Relaxed structures: P63mc GaN(11-20) on 4H SiC(11-20)

2 cells of GaN(11-20) on 1 of SiC(11-20), with [1-100] along [1-100]; the film is strained by −2.9% and −3.4% in the plane and +2.4% along its normal. The learned potential PET-MAD placed the film on the substrate, for up to three pairs of terminations. DFT then relaxed up to 6 Å on each side of the interface, with the rest of the substrate held and the rest of the film rigid, and the same atoms of each slab alone.

The interface (48 C, 48 Ga, 48 N and 48 Si atoms), relaxed in r2SCAN+rVV10:
192
Lattice="5.3243 0 0 0 10.0628 0 0 0 50.4" pbc="T T F"
C 2.645 1.851 6.955
C 0.902 4.351 7.037
C 2.679 6.88 6.96
C 4.418 9.383 7.038
Si 2.85 0.123 7.197
Si 1.081 2.62 7.225
Si 2.468 5.153 7.201
Si 4.242 7.652 7.227
Si 3.545 2.509 8.447
Si 1.777 7.544 8.447
C 5.302 1.866 8.493
C 3.55 4.388 8.491
Si 5.302 5.022 8.472
C 0.02 6.898 8.494
C 1.769 9.423 8.491
Si 0.018 10.053 8.474
C 2.665 1.886 10.031
C 0.871 4.41 10.043
C 2.658 6.919 10.03
C 4.45 9.441 10.046
Si 0.885 2.518 10.062
Si 2.649 5.029 10.058
Si 4.438 7.549 10.062
Si 2.672 10.06 10.058
C 5.322 1.882 11.582
Si 3.547 2.513 11.576
C 3.547 4.406 11.579
Si 5.322 5.027 11.582
C 0.002 6.913 11.582
Si 1.776 7.545 11.576
C 1.777 9.437 11.58
Si 0.002 10.059 11.582
C 2.662 1.884 13.117
Si 0.887 2.515 13.117
C 0.887 4.407 13.117
Si 2.662 5.03 13.117
C 2.662 6.916 13.117
Si 4.437 7.546 13.117
C 4.437 9.438 13.117
Si 2.662 10.062 13.117
C 0 1.884 14.653
Si 3.549 2.515 14.653
C 3.549 4.407 14.653
Si 0 5.03 14.653
C 0 6.916 14.653
Si 1.775 7.546 14.653
C 1.775 9.438 14.653
Si 0 10.062 14.653
C 2.662 1.884 16.19
Si 0.887 2.515 16.19
C 0.887 4.407 16.19
Si 2.662 5.03 16.19
C 2.662 6.916 16.19
Si 4.437 7.546 16.19
C 4.437 9.438 16.19
Si 2.662 10.062 16.19
C 0 1.884 17.727
Si 3.549 2.515 17.727
C 3.549 4.407 17.727
Si 0 5.03 17.727
C 0 6.916 17.727
Si 1.775 7.546 17.727
C 1.775 9.438 17.727
Si 0 10.062 17.727
Si 2.672 0.001 19.249
C 2.65 1.887 19.266
Si 0.873 2.516 19.271
C 0.876 4.408 19.278
Si 2.655 5.027 19.267
C 2.671 6.912 19.26
Si 4.446 7.544 19.266
C 4.447 9.438 19.271
Si 0.029 0 20.805
C 5.292 1.885 20.8
Si 3.516 2.522 20.814
C 3.526 4.407 20.809
Si 5.305 5.032 20.823
C 0.018 6.919 20.797
Si 1.793 7.547 20.793
C 1.803 9.441 20.77
Si 2.723 0.021 22.28
C 2.714 6.894 22.32
Si 4.469 7.551 22.342
C 2.593 1.9 22.355
Si 0.806 2.515 22.357
C 0.835 4.403 22.394
Si 2.625 5.013 22.352
C 4.479 9.437 22.362
C 1.861 9.424 23.711
C 0.065 6.909 23.807
Si 1.843 7.572 23.79
Si 0.11 0.024 23.861
C 5.174 1.863 23.856
Si 3.427 2.524 23.916
C 3.472 4.413 23.902
Si 5.216 5.069 23.911
N 2.522 2.013 25.417
Ga 2.435 5.152 25.449
Ga 2.199 0.067 25.502
Ga 0.631 2.601 25.49
N 0.579 4.545 25.479
N 2.209 7.095 25.476
Ga 0.183 7.658 25.615
N 0.135 9.582 25.575
N 5.046 2.074 27.141
Ga 3.214 2.655 27.122
N 3.146 4.564 27.148
Ga 4.976 5.123 27.124
Ga 3.026 7.677 27.12
Ga 4.789 0.175 27.192
N 4.834 7.035 27.234
N 2.973 9.595 27.16
N 2.324 2.052 28.743
Ga 2.175 0.14 28.786
Ga 0.504 2.655 28.785
N 0.465 4.565 28.773
Ga 2.278 5.167 28.76
N 2.222 7.085 28.765
Ga 0.408 7.682 28.797
N 0.358 9.601 28.777
Ga 4.875 0.136 30.412
N 4.946 2.052 30.391
Ga 3.127 2.653 30.395
N 3.098 4.569 30.397
Ga 4.916 5.166 30.391
N 4.904 7.082 30.413
Ga 3.088 7.68 30.388
N 3.057 9.599 30.391
Ga 2.241 0.135 32.022
N 2.262 2.055 32.02
Ga 0.442 2.651 32.021
N 0.422 4.571 32.022
Ga 2.241 5.166 32.022
N 2.262 7.086 32.02
Ga 0.442 7.682 32.021
N 0.422 9.602 32.022
N 4.924 2.055 33.65
N 4.924 7.086 33.65
Ga 4.903 0.135 33.651
Ga 3.104 2.651 33.65
N 3.084 4.571 33.651
Ga 4.903 5.166 33.651
Ga 3.104 7.682 33.65
N 3.084 9.602 33.651
Ga 2.241 0.135 35.28
N 2.262 2.055 35.279
Ga 0.442 2.651 35.279
N 0.422 4.571 35.28
Ga 2.241 5.166 35.28
N 2.262 7.086 35.279
Ga 0.442 7.682 35.279
N 0.422 9.602 35.28
Ga 4.903 0.135 36.91
N 4.924 2.055 36.909
Ga 3.104 2.651 36.909
N 3.084 4.571 36.91
Ga 4.903 5.166 36.91
N 4.924 7.086 36.909
Ga 3.104 7.682 36.909
N 3.084 9.602 36.91
Ga 2.241 0.135 38.539
N 2.262 2.055 38.538
Ga 0.442 2.651 38.538
N 0.422 4.571 38.539
Ga 2.241 5.166 38.539
N 2.262 7.086 38.538
Ga 0.442 7.682 38.538
N 0.422 9.602 38.539
Ga 4.896 0.144 40.147
Ga 3.111 2.659 40.146
Ga 4.896 5.175 40.147
Ga 3.111 7.691 40.146
N 4.932 2.063 40.171
N 3.075 4.58 40.172
N 4.932 7.095 40.171
N 3.075 9.611 40.172
Ga 2.225 0.139 41.828
N 2.266 2.056 41.787
Ga 0.459 2.655 41.829
N 0.418 4.572 41.788
Ga 2.225 5.17 41.828
N 2.266 7.087 41.787
Ga 0.459 7.687 41.829
N 0.418 9.603 41.788
Ga 4.733 0.269 43.227
Ga 3.276 2.785 43.226
Ga 4.733 5.3 43.227
Ga 3.276 7.816 43.226
N 4.967 2.068 43.464
N 3.04 4.585 43.463
N 4.967 7.099 43.464
N 3.04 9.616 43.463

The strained slab of P63mc GaN(11-20) alone (48 Ga and 48 N atoms), relaxed in r2SCAN+rVV10:
96
Lattice="5.3243 0 0 0 10.0628 0 0 0 32" pbc="T T F"
N 2.296 2.048 7.006
N 0.38 4.564 7.006
N 2.296 7.08 7.006
N 0.38 9.595 7.006
Ga 2.076 0.245 7.223
Ga 0.6 2.761 7.223
Ga 2.076 5.277 7.223
Ga 0.6 7.792 7.223
Ga 4.886 0.121 8.635
Ga 3.114 2.636 8.635
Ga 4.886 5.152 8.635
Ga 3.114 7.668 8.635
N 4.921 2.037 8.677
N 3.079 4.553 8.677
N 4.921 7.068 8.677
N 3.079 9.584 8.677
Ga 2.229 0.128 10.316
N 2.267 2.046 10.296
Ga 0.446 2.644 10.316
N 0.409 4.562 10.297
Ga 2.229 5.159 10.316
N 2.267 7.078 10.296
Ga 0.446 7.675 10.316
N 0.409 9.593 10.297
Ga 4.898 0.123 11.925
N 4.919 2.041 11.929
Ga 3.101 2.639 11.924
N 3.08 4.557 11.93
Ga 4.898 5.155 11.925
N 4.919 7.072 11.929
Ga 3.101 7.671 11.924
N 3.08 9.588 11.93
Ga 2.236 0.123 13.553
N 2.257 2.043 13.551
Ga 0.437 2.639 13.552
N 0.418 4.559 13.553
Ga 2.236 5.155 13.553
N 2.257 7.074 13.551
Ga 0.437 7.671 13.552
N 0.418 9.591 13.553
Ga 4.899 0.123 15.182
N 4.919 2.043 15.181
Ga 3.099 2.639 15.181
N 3.08 4.559 15.182
Ga 4.899 5.155 15.182
N 4.919 7.074 15.181
Ga 3.099 7.671 15.181
N 3.08 9.591 15.182
Ga 2.236 0.123 16.811
N 2.257 2.043 16.81
Ga 0.437 2.639 16.811
N 0.418 4.559 16.811
Ga 2.236 5.155 16.811
N 2.257 7.074 16.81
Ga 0.437 7.671 16.811
N 0.418 9.591 16.811
Ga 4.899 0.123 18.441
N 4.919 2.043 18.44
Ga 3.099 2.639 18.44
N 3.08 4.559 18.441
Ga 4.899 5.155 18.441
N 4.919 7.074 18.44
Ga 3.099 7.671 18.44
N 3.08 9.591 18.441
Ga 2.236 0.123 20.07
N 2.257 2.043 20.069
Ga 0.437 2.639 20.069
N 0.418 4.559 20.07
Ga 2.236 5.155 20.07
N 2.257 7.074 20.069
Ga 0.437 7.671 20.069
N 0.418 9.591 20.07
Ga 4.892 0.132 21.677
N 4.928 2.052 21.702
Ga 3.107 2.648 21.677
N 3.071 4.568 21.703
Ga 4.892 5.164 21.677
N 4.928 7.084 21.702
Ga 3.107 7.679 21.677
N 3.071 9.6 21.703
N 2.261 2.045 23.318
N 0.413 4.561 23.319
N 2.261 7.076 23.318
N 0.413 9.592 23.319
Ga 2.221 0.128 23.36
Ga 0.454 2.644 23.36
Ga 2.221 5.159 23.36
Ga 0.454 7.675 23.36
Ga 4.729 0.258 24.758
Ga 3.271 2.774 24.757
Ga 4.729 5.289 24.758
Ga 3.271 7.805 24.757
N 4.963 2.057 24.995
N 3.036 4.573 24.994
N 4.963 7.088 24.995
N 3.036 9.604 24.994
